Relaxed structures from a DFT study of these cases:
- an O vacancy with added H near the interface of amorphous Al2O3 on amorphous InGaZnO4
- an O vacancy near the interface of amorphous Al2O3 on amorphous InGaZnO4

They can include metastable forms and reference structures, such as a clean host or a free molecule. Learned potentials proposed many of the starting structures, and made any amorphous part.

A periodic cell (Al52Ga20HIn20O157Zn20, charge +2, net moment 1 μB), relaxed in r2SCAN:
270
Lattice="11 0 0 0 11 0 0 0 25.6374" pbc="T T T"
O 0.288 9.941 0.222
Ga 8.276 3.749 0.334
O 7.579 9.508 0.263
O 5.571 7.162 0.395
In 2.562 3.951 0.49
Zn 6.965 0.294 0.703
Zn 3.597 0.548 0.678
Ga 5.678 5.325 1.036
O 8.905 5.35 1.068
In 3.529 7.51 1.1
O 1.371 7.74 1.132
In 9.428 9.114 1.077
O 5.973 3.289 1.165
In 10.919 6.154 1.182
O 3.828 5.381 1.324
O 3.142 2.225 1.627
O 9.105 2.669 1.612
O 3.346 9.819 1.577
O 0.443 0.981 1.737
Zn 0 2.901 1.651
Zn 1.468 9.68 1.842
O 0.914 4.495 2.18
O 5.811 0.33 2.334
O 9.637 7.55 2.542
O 8.795 10.641 2.453
Ga 5.803 2.161 2.561
O 6.369 5.641 2.816
Zn 8.415 5.835 2.946
Ga 10.374 0.331 3.079
O 4.306 7.715 3.073
Ga 2.856 2.047 3.422
Zn 8.854 2.9 3.512
O 0.387 9.743 3.49
In 4.269 9.901 3.476
O 1.044 6.738 3.712
O 7.159 2.111 3.821
O 4.6 2.724 3.872
Zn 4.982 4.738 3.949
Ga 1.332 4.893 3.972
Ga 10.723 7.998 3.99
O 2.901 0.378 4.134
In 7.373 10.946 4.133
O 9.324 4.589 4.242
O 1.636 3.022 4.34
Zn 2.868 7.143 4.264
In 6.023 7.353 4.32
O 6.018 9.418 4.449
O 10.102 1.489 4.48
O 3.199 5.216 4.565
O 7.916 6.927 5.017
Zn 1.597 10.22 5.026
O 2.953 8.857 5.119
Ga 5.723 2.449 5.486
O 6.162 4.266 5.508
O 8.753 10.061 5.47
Zn 0.129 2.946 5.648
O 10.646 8.138 5.796
O 6.588 0.917 5.947
O 0.835 4.901 5.89
In 8.256 5.012 5.957
O 5.058 6.843 6.147
In 2.789 4.055 6.37
In 9.746 0.552 6.469
O 4.143 2.339 6.569
In 8.647 8.254 6.614
Zn 0.262 6.519 6.732
O 0.793 10.748 6.716
In 3.84 8.294 6.933
O 9.724 2.628 7.029
Zn 2.735 0.93 7.087
O 1.493 2.516 7.154
O 4.135 10.402 7.325
Zn 5.629 5.386 7.378
O 9.38 6.308 7.393
O 1.72 7.657 7.606
In 6.312 10.845 7.678
O 7.411 4.426 7.788
O 7.023 8.845 7.84
Ga 0.765 9.262 7.846
O 3.976 4.507 8.041
O 8.408 0.417 8.13
In 8.077 2.552 8.503
Ga 4.385 2.705 8.529
O 6.057 1.873 8.642
O 10.082 9.031 8.634
In 0.234 3.034 8.766
Zn 8.527 5.503 9.022
O 4.16 8.303 9.033
O 3.284 1.183 9.111
Ga 3.815 10.202 9.226
O 5.909 6.071 9.301
O 1.898 9.768 9.291
O 10.876 1.155 9.62
O 9.44 3.808 9.642
Zn 2.238 7.597 9.577
In 6.267 8.107 9.643
O 5.602 10.409 9.904
O 1.697 3.839 9.999
In 9.31 10.887 9.961
Zn 1.588 0.517 10.069
Ga 9.968 7.875 10.148
Ga 4.669 5.238 10.348
O 8.308 7.021 10.257
O 4.549 3.373 10.378
O 0.486 6.917 10.398
Zn 6.08 1.393 10.572
O 8.049 1.496 10.594
O 3.173 6.368 10.785
Ga 2.887 2.927 11.168
O 9.706 9.351 11.313
In 1.217 5.27 11.559
O 3.318 9.315 11.622
O 2.188 1.317 11.694
In 9.245 2.812 11.674
O 5.854 8.398 11.875
Zn 7.525 6.184 11.968
Ga 4.196 7.44 11.98
Zn 5.015 10.297 12.034
O 5.39 5.859 12.075
O 5.206 1.21 12.251
O 10.996 3.624 12.265
O 8.088 4.424 12.407
O 2.847 4.156 12.52
O 10.156 1.027 12.816
Ga 0.972 1.253 13.047
Ga 9.72 8.927 13.114
Ga 2.176 9.136 13.055
O 8.243 7.725 13.225
Zn 4.398 4.691 13.417
O 0.502 8.274 13.369
O 0.68 5.582 13.629
O 3.258 7.617 13.557
Ga 6.614 8.408 13.691
Ga 5.944 1.86 13.774
O 7.777 2.072 13.88
O 5.991 10.113 13.944
O 1.618 10.685 13.908
Al 0.124 3.964 14.039
O 5.876 3.691 14.112
Al 7.763 3.952 14.079
O 1.052 2.478 14.374
Al 0.685 6.976 14.61
O 9.456 9.886 14.663
In 9.373 1.037 14.811
O 9.5 3.774 14.821
O 7.456 5.508 15.023
O 5.73 7.631 15.224
O 4.141 5.697 15.3
O 3.462 9.485 15.264
Al 4.958 10.479 15.302
O 5.097 1.259 15.37
Al 3.709 7.537 15.354
O 10.227 7.188 15.567
O 2.024 6.847 15.717
Al 1.967 10.418 15.656
Al 5.825 5.564 15.825
O 3.117 3.401 15.928
Al 8.652 6.446 16.007
Al 1.477 2.52 16.127
O 0.726 4.279 16.107
Al 2.496 5.085 16.111
Al 9.885 8.902 16.103
O 2.29 0.963 16.349
O 8.221 8.192 16.397
O 0.561 9.574 16.376
Al 4.593 2.641 16.482
O 10.632 1.89 16.554
Al 9.916 3.609 16.643
O 5.752 3.989 16.813
O 5.534 9.76 16.815
Al 6.522 8.174 16.897
O 8.133 2.773 17.115
O 8.952 5.118 17.165
O 6.639 6.317 17.336
O 3.995 7.64 17.337
Al 8.221 1.14 17.627
Al 7.319 4.265 17.603
H 6.331 10.808 17.561
O 2.774 10.128 17.784
O 2.569 5.245 17.892
O 4.349 1.768 18.031
Al 4.231 9.257 17.961
O 1.623 2.589 18.111
Al 1.049 9.546 18.135
Al 2.618 0.974 18.213
O 6.872 0.226 18.279
O 10.352 3.523 18.499
Al 2.831 6.869 18.47
O 10.238 9.092 18.546
O 1.424 7.903 18.618
Al 10.958 1.825 18.663
Al 1.196 4.324 18.658
O 6.676 8.438 18.676
O 0.907 0.221 18.819
O 9.417 0.845 18.828
O 0.135 5.739 18.906
Al 7.207 6.761 19.098
Al 9.473 5.033 19.222
O 7.517 4.666 19.311
O 8.943 6.82 19.28
Al 10.7 7.417 19.274
Al 4.871 1.604 19.721
O 4.589 9.475 19.662
Al 9.516 10.286 19.663
Al 6.396 9.842 19.849
O 3.243 0.837 20.076
O 3.556 6.742 20.097
O 1.903 4.255 20.368
O 6.048 6.351 20.366
O 0.464 1.943 20.466
O 5.905 2.873 20.471
O 8.043 10.011 20.472
Al 0.985 0.233 20.722
O 5.864 0.464 20.663
O 1.905 9.669 20.75
Al 6.208 4.622 20.78
O 9.776 4.725 20.959
O 0.033 7.47 21.019
Al 3.599 10.197 21.013
Al 2.946 5.463 21.131
O 10.426 10.451 21.114
Al 4.984 7.513 21.206
Al 1.302 3.023 21.503
O 6.222 8.804 21.506
O 4.383 4.588 21.705
Al 6.686 1.692 21.773
Al 0.037 5.795 21.833
Al 1.566 8.169 21.772
O 3.577 8.496 22.01
Al 7.652 9.631 22.147
O 8.303 2.4 22.235
O 1.817 6.337 22.17
O 7.191 4.874 22.303
Al 8.88 4.249 22.423
O 1.079 0.432 22.525
O 2.694 2.482 22.518
O 0.464 4.028 22.655
O 3.949 10.998 22.684
Al 4.165 3.343 22.923
Al 10.629 10.276 22.89
O 7.053 0.143 22.961
O 5.108 6.766 23.029
O 9.091 9.111 23.034
O 5.618 2.335 23.101
O 9.761 5.958 23.108
Al 2.529 0.87 23.295
O 0.754 8.862 23.286
Al 6.526 5.862 23.623
Al 4.128 8.126 23.648
Al 5.413 10.975 23.712
Al 9.27 7.486 23.786
Al 8.749 1.774 23.858
O 10.049 0.589 24.169
O 9.335 3.573 24.216
O 7.543 7.233 24.16
O 5.373 9.261 24.265
Al 0.113 3.971 24.351
O 4.088 3.516 24.677
O 2.824 8.044 24.764
O 2.198 0.548 24.954
Al 5.75 2.714 25.007
O 6.58 4.677 24.988
Al 1.03 8.403 25.024
O 5.237 0.884 25.239
O 7.532 2.01 25.155
O 0.993 5.197 25.226
Al 6.559 8.311 25.187
O 0.64 2.611 25.349
O 10.249 7.68 25.253
Al 0.49 0.772 25.499

A periodic cell (Al52Ga20HIn20O157Zn20, charge +2, net moment 1 μB), relaxed in r2SCAN:
270
Lattice="11 0 0 0 11 0 0 0 25.6374" pbc="T T T"
O 0.311 9.939 0.206
Ga 8.295 3.76 0.327
O 7.591 9.501 0.261
O 5.581 7.149 0.389
In 2.58 3.954 0.496
Zn 7.014 0.296 0.737
Zn 3.619 0.551 0.696
Ga 5.693 5.318 1.039
O 8.926 5.364 1.048
In 3.549 7.513 1.109
O 1.393 7.742 1.134
In 9.447 9.122 1.065
O 5.977 3.288 1.167
In 10.941 6.156 1.185
O 3.845 5.38 1.343
O 3.164 2.228 1.638
O 9.131 2.683 1.598
O 3.362 9.822 1.592
O 0.459 0.984 1.726
Zn 0.026 2.908 1.651
Zn 1.482 9.687 1.833
O 0.95 4.501 2.173
O 5.826 0.341 2.353
O 8.79 10.671 2.415
O 9.656 7.565 2.53
Ga 5.809 2.176 2.574
O 6.389 5.647 2.81
Zn 8.428 5.864 2.921
Ga 10.371 0.347 3.058
O 4.324 7.723 3.084
Ga 2.864 2.059 3.432
Zn 8.87 2.927 3.496
O 0.393 9.764 3.473
In 4.279 9.914 3.494
O 1.054 6.748 3.706
O 7.177 2.143 3.819
O 4.605 2.748 3.888
Zn 4.99 4.765 3.933
Ga 1.359 4.905 3.969
Ga 10.737 8.017 3.977
In 7.365 10.972 4.121
O 2.929 0.404 4.173
O 9.36 4.618 4.208
O 1.649 3.043 4.341
Zn 2.87 7.167 4.261
In 6.034 7.37 4.338
O 10.127 1.523 4.45
O 6.02 9.436 4.483
O 3.222 5.245 4.593
O 7.946 6.966 4.989
Zn 1.599 10.231 5.011
O 2.963 8.872 5.127
O 8.77 10.098 5.431
Ga 5.711 2.494 5.495
O 6.166 4.301 5.51
Zn 0.153 2.99 5.639
O 10.695 8.201 5.785
O 6.545 0.948 5.93
O 0.865 4.931 5.892
In 8.273 5.047 5.908
O 5.098 6.855 6.196
In 9.775 0.593 6.415
In 2.815 4.13 6.419
O 4.153 2.428 6.639
In 8.672 8.302 6.59
Zn 0.294 6.557 6.702
O 0.833 10.798 6.717
In 3.846 8.301 6.944
O 9.738 2.678 7.005
Zn 2.735 0.946 7.072
O 1.528 2.576 7.174
O 9.415 6.34 7.319
O 4.146 10.407 7.347
Zn 5.672 5.401 7.387
O 1.742 7.666 7.606
In 6.293 10.858 7.644
O 7.415 4.508 7.774
O 7.038 8.88 7.829
Ga 0.769 9.269 7.793
O 8.381 0.486 8.048
O 4.007 4.583 8.175
In 8.048 2.604 8.42
O 10.067 9.039 8.545
Ga 4.346 2.673 8.607
O 6.043 1.894 8.688
In 0.239 3.083 8.741
Zn 8.605 5.597 8.933
O 4.19 8.288 9.047
O 3.248 1.141 9.106
O 1.884 9.747 9.298
Ga 3.818 10.186 9.252
O 5.946 6.036 9.521
O 9.429 3.897 9.563
Zn 2.173 7.657 9.604
In 6.299 8.159 9.646
O 10.851 1.237 9.651
In 9.3 10.911 9.821
Zn 1.549 0.515 10.027
O 5.607 10.395 9.966
O 1.607 3.905 10.085
Ga 4.393 5.217 10.144
Ga 9.937 7.915 10.116
O 8.282 7.067 10.203
O 4.378 3.353 10.43
O 0.422 6.927 10.394
Zn 6.126 1.373 10.594
O 8.093 1.541 10.573
O 3.059 6.401 10.787
O 9.798 9.437 11.184
Ga 2.747 2.959 11.276
Zn 7.032 5.838 11.406
In 9.169 3.027 11.501
In 1.13 5.344 11.622
O 3.41 9.264 11.636
O 2.082 1.303 11.694
O 6.007 8.23 11.947
O 5.17 5.696 12.03
Ga 4.257 7.378 11.98
Zn 5.041 10.302 12.049
O 5.228 1.253 12.252
O 10.92 3.502 12.339
O 8.027 4.525 12.359
O 2.665 4.141 12.686
Ga 9.991 9.422 13.021
Ga 2.324 9.093 13.132
Ga 1.05 1.08 13.158
O 10.322 0.271 13.287
Zn 4.34 4.613 13.453
O 0.562 8.434 13.484
O 0.42 5.673 13.635
O 3.329 7.553 13.556
Ga 6.76 8.529 13.717
Ga 6.009 1.827 13.783
O 7.861 2.077 13.815
O 8.556 8.634 13.763
O 5.92 10.177 13.884
Al 7.768 4.003 14.039
O 1.949 10.696 13.968
O 5.913 3.681 14.12
Al 0.131 3.97 14.076
O 0.918 2.366 14.41
Al 0.574 7.06 14.695
In 9.476 1.292 14.933
O 9.498 3.679 14.85
O 7.517 5.549 15.004
O 5.772 7.701 15.185
Al 3.774 7.5 15.344
O 3.506 9.399 15.32
Al 4.961 10.462 15.301
O 5.13 1.248 15.375
O 4.213 5.673 15.356
O 2.042 6.805 15.646
Al 2.049 10.379 15.746
O 10.235 7.293 15.811
O 3.134 3.389 15.914
Al 5.903 5.48 15.855
O 0.744 4.268 16.024
Al 1.502 2.5 16.149
Al 2.527 5.087 16.103
Al 8.651 6.477 16.107
O 8.907 10.755 16.309
O 2.349 0.968 16.375
O 0.537 9.643 16.364
Al 4.603 2.594 16.49
O 8.169 8.175 16.508
Al 9.736 9.074 16.528
O 10.716 1.912 16.625
Al 9.982 3.604 16.68
O 5.83 3.894 16.818
O 5.533 9.779 16.831
Al 6.464 8.157 16.89
O 8.184 2.506 17.056
O 8.9 5.003 17.155
O 6.601 6.324 17.319
O 4.003 7.626 17.35
Al 8.304 0.844 17.607
Al 7.392 3.974 17.639
H 6.326 10.751 17.631
O 2.773 10.106 17.756
O 2.553 5.24 17.885
Al 4.243 9.246 17.969
O 4.366 1.749 18.053
O 1.648 2.594 18.135
Al 1.061 9.547 18.118
Al 2.636 0.976 18.242
O 6.86 0.158 18.365
O 10.36 3.505 18.522
Al 2.831 6.864 18.47
O 10.189 9.086 18.485
O 1.401 7.895 18.594
Al 10.959 1.805 18.687
Al 1.222 4.308 18.704
O 6.623 8.411 18.692
O 0.924 0.203 18.83
O 9.433 0.829 18.918
O 0.129 5.705 18.896
Al 7.176 6.735 19.043
Al 9.458 4.995 19.235
O 8.927 6.778 19.221
Al 10.695 7.375 19.247
O 7.54 4.55 19.302
Al 4.894 1.562 19.741
O 4.584 9.489 19.663
Al 9.53 10.271 19.714
Al 6.406 9.828 19.852
O 3.247 0.822 20.09
O 3.56 6.726 20.095
O 6.064 6.298 20.346
O 1.919 4.244 20.391
O 0.491 1.926 20.482
O 5.911 2.836 20.489
O 8.058 9.958 20.496
Al 1.02 0.215 20.737
O 5.86 0.429 20.715
O 1.93 9.647 20.749
Al 6.229 4.579 20.78
O 9.779 4.718 20.967
O 0.035 7.454 20.989
Al 3.624 10.173 21.038
Al 2.962 5.455 21.147
O 10.472 10.403 21.129
Al 5.01 7.474 21.206
Al 1.322 3.005 21.525
O 6.228 8.771 21.51
O 4.394 4.569 21.709
Al 6.698 1.663 21.796
Al 0.042 5.785 21.836
Al 1.572 8.156 21.767
O 3.597 8.47 22.008
O 8.316 2.379 22.244
O 1.817 6.332 22.166
Al 7.649 9.598 22.17
O 7.204 4.853 22.304
Al 8.891 4.229 22.432
O 1.102 0.413 22.539
O 2.712 2.468 22.534
O 0.475 4.022 22.656
O 3.962 10.976 22.706
Al 4.185 3.33 22.935
Al 10.647 10.258 22.911
O 7.067 0.119 22.981
O 5.123 6.74 23.024
O 9.105 9.099 23.047
O 5.633 2.319 23.117
O 9.774 5.951 23.111
Al 2.549 0.857 23.312
O 0.769 8.839 23.281
Al 6.544 5.846 23.625
Al 4.148 8.106 23.646
Al 5.428 10.958 23.735
Al 9.285 7.474 23.798
Al 8.765 1.763 23.871
O 10.066 0.582 24.172
O 9.352 3.566 24.212
O 7.555 7.224 24.158
O 5.39 9.241 24.265
Al 0.13 3.973 24.354
O 4.108 3.514 24.686
O 2.845 8.032 24.764
O 2.221 0.549 24.97
Al 5.766 2.698 25.021
O 6.606 4.667 24.991
Al 1.052 8.391 25.023
O 7.55 2.003 25.165
O 1.012 5.201 25.221
Al 6.575 8.299 25.194
O 5.257 0.872 25.257
O 0.661 2.612 25.343
O 10.272 7.675 25.253
Al 0.511 0.774 25.5

A periodic cell (Al52Ga20HIn20O157Zn20, charge +2, net moment 1 μB), relaxed in r2SCAN:
270
Lattice="11 0 0 0 11 0 0 0 25.6374" pbc="T T T"
O 7.594 9.494 0.238
O 0.305 9.92 0.154
Ga 8.267 3.723 0.359
O 5.557 7.147 0.371
In 2.577 3.941 0.479
Zn 3.649 0.543 0.714
Zn 7.047 0.286 0.765
Ga 5.689 5.316 1.023
O 8.905 5.333 1.048
O 6.024 3.276 1.149
In 3.526 7.501 1.125
O 1.368 7.729 1.137
In 9.441 9.103 1.068
In 10.923 6.134 1.206
O 3.841 5.365 1.316
O 3.172 2.231 1.632
O 9.136 2.65 1.605
O 3.348 9.812 1.587
O 0.455 0.955 1.703
Zn 0.031 2.886 1.651
Zn 1.465 9.688 1.816
O 0.942 4.488 2.164
O 5.806 0.343 2.331
O 8.766 10.672 2.385
O 9.637 7.547 2.531
Ga 5.801 2.174 2.561
O 6.381 5.654 2.786
Zn 8.409 5.85 2.928
Ga 10.352 0.339 3.042
O 4.309 7.718 3.083
Ga 2.867 2.074 3.432
Zn 8.876 2.922 3.51
O 0.369 9.753 3.454
In 4.251 9.912 3.497
O 1.052 6.748 3.692
O 7.172 2.141 3.8
O 4.609 2.757 3.871
Zn 4.987 4.775 3.925
Ga 1.343 4.908 3.968
Ga 10.726 8.003 3.978
In 7.358 10.978 4.129
O 2.904 0.411 4.154
O 9.361 4.622 4.207
O 1.621 3.044 4.315
Zn 2.87 7.162 4.293
In 6.035 7.381 4.319
O 10.113 1.508 4.434
O 6.008 9.447 4.462
O 3.209 5.236 4.563
O 7.933 6.961 4.996
Zn 1.57 10.243 5.002
O 2.941 8.89 5.117
O 8.763 10.094 5.425
Ga 5.743 2.514 5.48
O 6.184 4.327 5.477
Zn 0.161 2.981 5.638
O 10.669 8.185 5.781
O 6.597 0.976 5.938
O 0.862 4.952 5.9
In 8.301 5.049 5.932
O 5.04 6.89 6.134
In 9.757 0.592 6.422
In 2.818 4.156 6.412
O 4.17 2.439 6.583
In 8.655 8.301 6.59
Zn 0.283 6.576 6.738
O 0.806 10.813 6.699
In 3.854 8.361 6.937
Zn 2.761 0.999 7.05
O 9.748 2.679 6.983
O 1.534 2.582 7.146
Zn 5.668 5.456 7.338
O 4.141 10.481 7.314
O 9.394 6.365 7.377
O 1.738 7.722 7.62
In 6.332 10.905 7.668
O 7.415 4.474 7.754
O 7.03 8.91 7.825
Ga 0.786 9.331 7.832
O 8.439 0.473 8.102
O 4.024 4.595 8.1
In 8.097 2.6 8.438
Ga 4.417 2.761 8.537
O 6.081 1.923 8.638
O 10.103 9.088 8.617
In 0.278 3.123 8.735
Zn 8.488 5.587 8.984
O 4.169 8.392 9.046
O 3.288 1.27 9.126
Ga 3.82 10.299 9.209
O 5.959 6.17 9.262
O 1.905 9.864 9.289
O 9.456 3.893 9.556
Zn 2.258 7.713 9.596
O 10.871 1.294 9.695
In 6.29 8.207 9.65
O 5.589 10.493 9.927
In 9.343 10.933 9.935
O 1.743 3.914 9.997
Zn 1.584 0.605 10.078
Ga 9.997 7.918 10.113
Ga 4.67 5.315 10.227
O 8.338 7.073 10.256
O 4.594 3.443 10.39
O 0.538 7.011 10.451
Zn 6.113 1.459 10.577
O 8.071 1.54 10.582
O 3.202 6.435 10.778
Ga 2.924 2.983 11.146
O 9.791 9.388 11.298
In 9.309 2.925 11.493
In 1.329 5.386 11.576
O 2.231 1.378 11.727
O 3.279 9.365 11.664
Zn 7.513 6.205 11.938
O 5.837 8.515 11.911
O 5.422 5.932 12.012
Ga 4.22 7.512 11.984
Zn 4.983 10.384 12.032
O 0.007 3.802 12.158
O 5.22 1.293 12.262
O 8.067 4.407 12.356
O 2.866 4.175 12.547
O 10.231 1.176 12.681
Ga 9.738 8.814 13.043
Ga 1.038 1.276 13.08
Ga 2.129 9.118 13.075
O 8.213 7.724 13.166
Zn 4.479 4.749 13.3
O 0.492 8.209 13.453
O 3.258 7.642 13.562
Ga 6.644 8.518 13.695
Ga 5.908 1.902 13.817
O 0.827 5.56 13.821
Al 0.084 4.003 13.881
O 1.557 10.684 13.947
Al 7.79 4.019 14.048
O 6.098 10.261 13.992
O 7.731 2.135 14.061
O 5.867 3.757 14.171
O 0.955 2.534 14.442
In 9.318 0.935 14.517
O 9.449 9.869 14.504
O 9.552 3.958 14.765
Al 0.622 6.978 14.781
O 7.419 5.574 14.939
O 5.643 7.861 15.172
O 4.213 5.76 15.306
Al 3.764 7.612 15.325
O 3.466 9.558 15.315
O 4.999 1.282 15.357
Al 5.018 10.492 15.356
O 10.143 7.179 15.735
Al 1.907 10.404 15.707
Al 5.865 5.397 15.821
O 2.071 6.897 15.782
O 3.172 3.44 15.953
Al 1.616 2.606 16.111
Al 2.652 5.176 16.093
Al 8.502 6.413 16.118
Al 9.66 9.052 16.128
O 8.066 8.174 16.304
O 2.119 0.979 16.404
O 9.898 1.842 16.358
O 0.749 4.198 16.443
O 0.448 9.621 16.424
Al 4.628 2.589 16.534
Al 9.99 3.675 16.552
H 7.631 10.295 16.731
O 8.549 10.599 16.765
O 5.707 3.967 16.88
Al 6.378 8.164 16.884
O 5.608 9.909 16.934
O 8.684 4.804 17.089
O 6.598 6.357 17.247
O 4.089 7.732 17.355
Al 8.699 1.197 17.528
O 7.296 2.118 17.619
Al 7.221 3.815 17.78
O 2.71 10.12 17.8
O 2.715 5.281 17.882
O 4.238 1.732 18.046
Al 4.248 9.373 17.972
O 1.492 2.547 18.2
Al 0.986 9.495 18.181
Al 2.525 0.936 18.276
O 10.013 3.282 18.449
Al 1.326 4.351 18.524
Al 2.918 6.925 18.456
O 1.41 7.808 18.554
O 6.659 8.395 18.683
O 10.255 9.011 18.663
O 0.067 5.551 18.797
O 0.875 0.206 18.922
O 9.436 0.793 19.032
Al 10.919 1.841 19.006
Al 7.152 6.666 19.013
O 8.918 6.672 19.09
Al 9.399 4.878 19.211
Al 10.688 7.279 19.188
O 7.433 4.589 19.347
Al 4.863 1.543 19.695
O 4.544 9.407 19.709
Al 9.511 10.185 19.747
Al 6.345 9.618 19.97
O 3.253 0.758 20.112
O 3.552 6.733 20.111
O 1.929 4.228 20.311
O 6.065 0.419 20.358
O 6.032 6.321 20.355
O 5.816 2.825 20.509
O 8.035 9.788 20.48
O 0.474 1.895 20.677
O 1.849 9.562 20.715
Al 0.964 0.14 20.819
Al 6.153 4.585 20.802
O 9.756 4.652 20.948
O 0.012 7.342 20.938
Al 3.53 10.099 21.044
Al 2.935 5.442 21.116
Al 4.949 7.436 21.247
O 10.386 10.422 21.214
Al 1.379 3.054 21.534
O 6.174 8.739 21.58
Al 6.713 1.627 21.709
O 4.364 4.572 21.709
Al 0.015 5.733 21.829
Al 1.513 8.083 21.759
O 3.539 8.455 22.038
O 8.3 2.37 22.216
O 1.802 6.291 22.155
Al 7.654 9.549 22.185
O 7.157 4.846 22.304
Al 8.84 4.222 22.421
O 2.722 2.437 22.525
O 1.161 0.255 22.595
O 3.999 10.969 22.646
O 0.516 4.051 22.654
O 7.017 0.092 22.86
Al 4.202 3.3 22.917
O 5.08 6.726 23.038
Al 10.626 10.206 22.972
O 5.638 2.268 23.076
O 9.729 5.927 23.081
O 9.078 9.071 23.097
Al 2.585 0.828 23.315
O 0.702 8.728 23.273
Al 6.51 5.84 23.633
Al 4.125 8.104 23.671
Al 5.435 10.96 23.717
Al 8.793 1.788 23.848
Al 9.266 7.434 23.818
O 10.07 0.586 24.156
O 9.357 3.56 24.178
O 7.527 7.212 24.151
Al 0.126 3.974 24.348
O 5.378 9.244 24.26
O 4.119 3.485 24.664
O 2.822 8.026 24.778
O 2.256 0.559 24.978
Al 5.778 2.678 25.001
O 6.588 4.656 24.976
Al 1.03 8.341 25.027
O 7.563 1.989 25.134
O 5.272 0.863 25.24
O 0.999 5.203 25.219
Al 6.56 8.298 25.193
O 0.663 2.606 25.325
O 10.245 7.634 25.273
Al 0.53 0.764 25.484
